Relaxed point defects in LaMo2SbO9 (C2/c)

Each is one defect in a periodic cell, named by the atoms that it adds and removes. Nearby atoms may have rearranged, and its site needn't be the most stable one. Unless it was free, the lattice is the bulk crystal's, which may come from another functional.

Ni in place of one Sb atom (La4Mo8NiO36Sb3, charge +1, atomic moments summing to 1.7 μB), loosely relaxed in HSE06:
52
Lattice="-6.608 -7.3176 0.0087 -6.608 7.3176 0.0087 6.0609 0 -9.2061" pbc="T T T"
O 1.211 4.839 -9.058
Mo -5.278 1.457 -8.881
Sb 0.988 0.158 -8.833
O -2.048 4.327 -8.66
O -3.511 1.353 -8.575
O 4.416 -0.192 -8.358
O -0.896 0.837 -8.326
Mo -5.081 -2.876 -7.414
O 0.865 -1.233 -7.439
O -6.242 1.178 -7.414
O -3.586 -3.701 -7.285
La -2.082 2.611 -6.997
La -2.054 -5.562 -6.878
O -4.433 3.522 -6.937
O 0.272 3.4 -6.838
O -0.605 -3.55 -6.578
Mo 0.906 -2.734 -6.422
O -4.917 -1.344 -6.415
O 2.058 1.215 -6.052
O -3.398 0.923 -5.673
O -8.451 -0.4 -5.54
O -0.863 1.304 -5.171
Sb -5.088 -0.001 -5.055
O -1.992 4.226 -5.082
O -5.43 5.008 -4.76
Mo 0.95 1.482 -4.744
O -1.691 -5.114 -4.461
Mo -8.212 -1.584 -4.332
Ni -2.359 0.59 -4.272
O -5.263 -4.312 -3.995
O -6.344 -1.228 -4.007
O -3.776 -0.421 -3.678
O 1.242 0.268 -3.577
O -9.35 -1.244 -3.076
Mo -8.08 2.675 -2.804
O -1.847 1.289 -2.692
O -6.554 3.453 -2.63
O -7.443 -3.242 -2.383
O -2.739 -3.546 -2.347
La -5.114 5.457 -2.316
La -5.051 -2.624 -2.205
O -3.546 3.491 -1.963
O -8.07 1.182 -1.781
Mo -1.961 2.844 -1.789
O -0.782 -1.308 -1.611
O -6.227 -0.831 -0.896
O -11.583 0.154 -0.757
O -3.624 -1.363 -0.675
O -5.158 -4.377 -0.508
Sb -8.107 -0.188 -0.358
Mo -1.865 -1.489 -0.269
O -8.223 -4.83 -0.134

Ni in place of one Sb atom (La4Mo8NiO36Sb3, atomic moments summing to 1 μB), loosely relaxed in HSE06:
52
Lattice="-6.608 -7.3176 0.0087 -6.608 7.3176 0.0087 6.0609 0 -9.2061" pbc="T T T"
Mo -5.253 1.505 -9
O 1.309 4.893 -9.026
Sb 0.995 0.145 -8.843
O -3.505 1.358 -8.566
O -2.098 4.299 -8.638
O 4.379 -0.231 -8.33
O -0.883 0.831 -8.314
O -6.339 1.269 -7.652
O 0.891 -1.258 -7.454
Mo -5.073 -2.806 -7.352
O -3.555 -3.585 -7.127
La -2.078 -5.546 -6.877
La -2.065 2.573 -6.941
O 0.282 3.416 -6.857
O -4.439 3.485 -6.899
O -0.603 -3.542 -6.562
Mo 0.915 -2.744 -6.412
O -5.074 -1.286 -6.369
O 2.051 1.205 -6.117
O -3.29 0.804 -5.716
O -8.472 -0.337 -5.515
O -0.822 1.287 -5.117
O -1.991 4.233 -5.102
Sb -5.147 0.183 -5.036
Mo 0.988 1.467 -4.761
O -5.427 5.013 -4.755
O -1.751 -5.048 -4.449
Mo -8.221 -1.566 -4.342
Ni -2.354 0.497 -4.263
O -5.195 -4.334 -4.015
O -6.442 -1.328 -3.946
O -3.822 -0.479 -3.722
O 1.313 0.237 -3.622
O -9.32 -1.279 -3.018
Mo -8.08 2.706 -2.795
O -1.905 1.201 -2.644
O -6.537 3.456 -2.645
O -2.701 -3.488 -2.313
O -7.414 -3.403 -2.292
La -5.047 -2.551 -2.309
La -5.062 5.449 -2.292
O -3.567 3.458 -2.013
O -8.078 1.207 -1.776
Mo -2.006 2.762 -1.757
O -0.741 -1.331 -1.553
O -6.234 -0.822 -0.905
O -11.504 0.199 -0.891
O -3.628 -1.35 -0.699
O -5.067 -4.314 -0.622
Sb -8.113 -0.165 -0.352
Mo -1.879 -1.516 -0.255
O -8.36 -4.878 -0.069

Ni in place of one Sb atom (La4Mo8NiO36Sb3, charge -1, atomic moments summing to 1.9 μB), loosely relaxed in HSE06:
52
Lattice="-6.608 -7.3176 0.0087 -6.608 7.3176 0.0087 6.0609 0 -9.2061" pbc="T T T"
Mo -5.249 1.523 -8.999
O 1.316 4.917 -9.03
Sb 1.003 0.156 -8.86
O -3.49 1.359 -8.592
O -2.101 4.286 -8.626
O 4.403 -0.248 -8.347
O -0.879 0.833 -8.331
O -6.337 1.313 -7.649
O 0.878 -1.221 -7.446
Mo -5.083 -2.762 -7.342
O -3.559 -3.525 -7.084
O -4.455 3.516 -6.955
La -2.081 -5.542 -6.887
La -2.081 2.527 -6.876
O 0.271 3.459 -6.856
O -0.614 -3.513 -6.565
Mo 0.911 -2.726 -6.427
O -5.11 -1.221 -6.409
O 2.15 1.22 -6.178
O -3.342 0.95 -5.638
O -8.56 -0.328 -5.528
O -0.651 1.203 -5.191
O -2.088 4.21 -5.102
Sb -5.052 0.2 -4.989
Mo 1.093 1.441 -4.796
O -5.416 5.007 -4.766
O -1.77 -5.022 -4.457
Mo -8.313 -1.57 -4.357
Ni -2.254 0.32 -4.193
O -5.164 -4.336 -4.043
O -6.585 -1.411 -3.947
O -3.894 -0.779 -3.76
O 1.445 0.215 -3.649
O -9.364 -1.275 -2.986
Mo -8.074 2.703 -2.801
O -6.531 3.453 -2.661
O -1.904 1.28 -2.594
La -5.045 -2.52 -2.387
O -2.684 -3.503 -2.284
La -5.053 5.455 -2.279
O -7.41 -3.393 -2.219
O -3.597 3.488 -1.987
O -8.063 1.19 -1.801
Mo -2.025 2.794 -1.705
O -0.763 -1.356 -1.581
O -6.229 -0.802 -0.92
O -11.538 0.217 -0.888
O -3.636 -1.361 -0.679
O -5.043 -4.303 -0.626
Sb -8.114 -0.163 -0.364
Mo -1.883 -1.539 -0.257
O -8.405 -4.864 -0.003

Ni in place of one Sb atom (La4Mo8NiO36Sb3, charge -2, atomic moments summing to 1 μB), loosely relaxed in HSE06:
52
Lattice="-6.608 -7.3176 0.0087 -6.608 7.3176 0.0087 6.0609 0 -9.2061" pbc="T T T"
O -2.41 -4.787 -9.129
Mo -5.259 1.539 -9.026
O 1.403 4.935 -9.047
Sb 1.005 0.141 -8.862
O -3.488 1.388 -8.662
O -2.166 4.287 -8.554
O 4.372 -0.238 -8.326
O -0.885 0.815 -8.33
O -6.349 1.318 -7.677
O 0.911 -1.239 -7.444
Mo -5.105 -2.771 -7.347
O -3.577 -3.481 -6.979
O 0.249 3.411 -6.966
La -2.112 -5.521 -6.883
O -4.482 3.46 -6.925
La -2.102 2.46 -6.837
O -0.628 -3.507 -6.577
Mo 0.906 -2.745 -6.422
O -5.303 -1.273 -6.39
O 2.128 1.226 -6.216
O -3.287 0.682 -5.904
O -8.633 -0.277 -5.517
O -0.623 1.355 -5.155
O -2.122 4.24 -5.147
Sb -4.963 0.22 -5.042
Mo 1.114 1.461 -4.796
O -5.423 4.969 -4.758
O -1.772 -4.995 -4.448
Mo -8.372 -1.546 -4.371
Ni -2.322 0.515 -4.154
O -5.078 -4.327 -4.04
O -6.682 -1.397 -3.916
O -3.991 -0.804 -3.733
O 1.444 0.196 -3.677
O -9.41 -1.289 -2.977
Mo -8.076 2.692 -2.783
O -6.531 3.437 -2.627
La -5.061 -2.491 -2.428
O -1.835 1.217 -2.42
La -5.053 5.436 -2.274
O -2.681 -3.534 -2.228
O -7.388 -3.445 -2.206
O -3.603 3.442 -2.047
O -8.051 1.152 -1.819
Mo -2.024 2.772 -1.666
O -0.733 -1.423 -1.493
O -6.245 -0.821 -0.901
O -11.559 0.241 -0.925
O -3.652 -1.363 -0.679
O -5.056 -4.277 -0.623
Sb -8.134 -0.175 -0.353
Mo -1.905 -1.551 -0.218

Ni in place of one Sb atom (La4Mo8NiO36Sb3, charge -3), loosely relaxed in HSE06:
52
Lattice="-6.608 -7.3176 0.0087 -6.608 7.3176 0.0087 6.0609 0 -9.2061" pbc="T T T"
O -2.504 -4.828 -9.165
O 1.479 4.94 -9.149
Mo -5.278 1.508 -8.984
Sb 0.991 0.15 -8.87
O -3.491 1.349 -8.647
O -2.166 4.316 -8.617
O 4.375 -0.214 -8.368
O -0.89 0.832 -8.344
O -6.373 1.295 -7.652
Mo -5.07 -2.743 -7.407
O 0.948 -1.198 -7.412
O -3.535 -3.465 -6.963
O 0.241 3.447 -7.027
O -4.449 3.48 -6.969
La -2.117 -5.477 -6.878
La -2.039 2.549 -6.891
O -0.605 -3.503 -6.688
Mo 0.921 -2.752 -6.453
O -5.289 -1.278 -6.549
O 2.194 1.212 -6.205
O -3.109 0.757 -5.83
O -8.64 -0.186 -5.488
O -0.551 1.427 -5.234
O -2.114 4.314 -5.212
Mo 1.155 1.402 -4.797
O -5.463 4.864 -4.766
Sb -4.559 0.384 -4.555
O -1.756 -4.925 -4.434
Mo -8.408 -1.493 -4.37
Ni -2.296 1.089 -4.201
O -5.028 -4.465 -3.918
O -4.047 -1.324 -3.85
O -6.779 -1.377 -3.804
O 1.355 0.058 -3.736
O -9.5 -1.303 -2.997
Mo -8.097 2.662 -2.743
O -6.56 3.404 -2.51
La -5.129 -2.577 -2.402
O -1.77 1.173 -2.439
O -7.482 -3.436 -2.182
La -5.086 5.401 -2.248
O -2.71 -3.61 -2.139
O -3.678 3.351 -2.104
O -8.095 1.079 -1.845
Mo -2.094 2.736 -1.697
O -0.787 -1.393 -1.565
O -6.257 -0.837 -0.877
O -11.61 0.258 -0.928
O -3.678 -1.33 -0.696
O -5.092 -4.287 -0.532
Mo -1.924 -1.515 -0.266
Sb -8.151 -0.193 -0.323
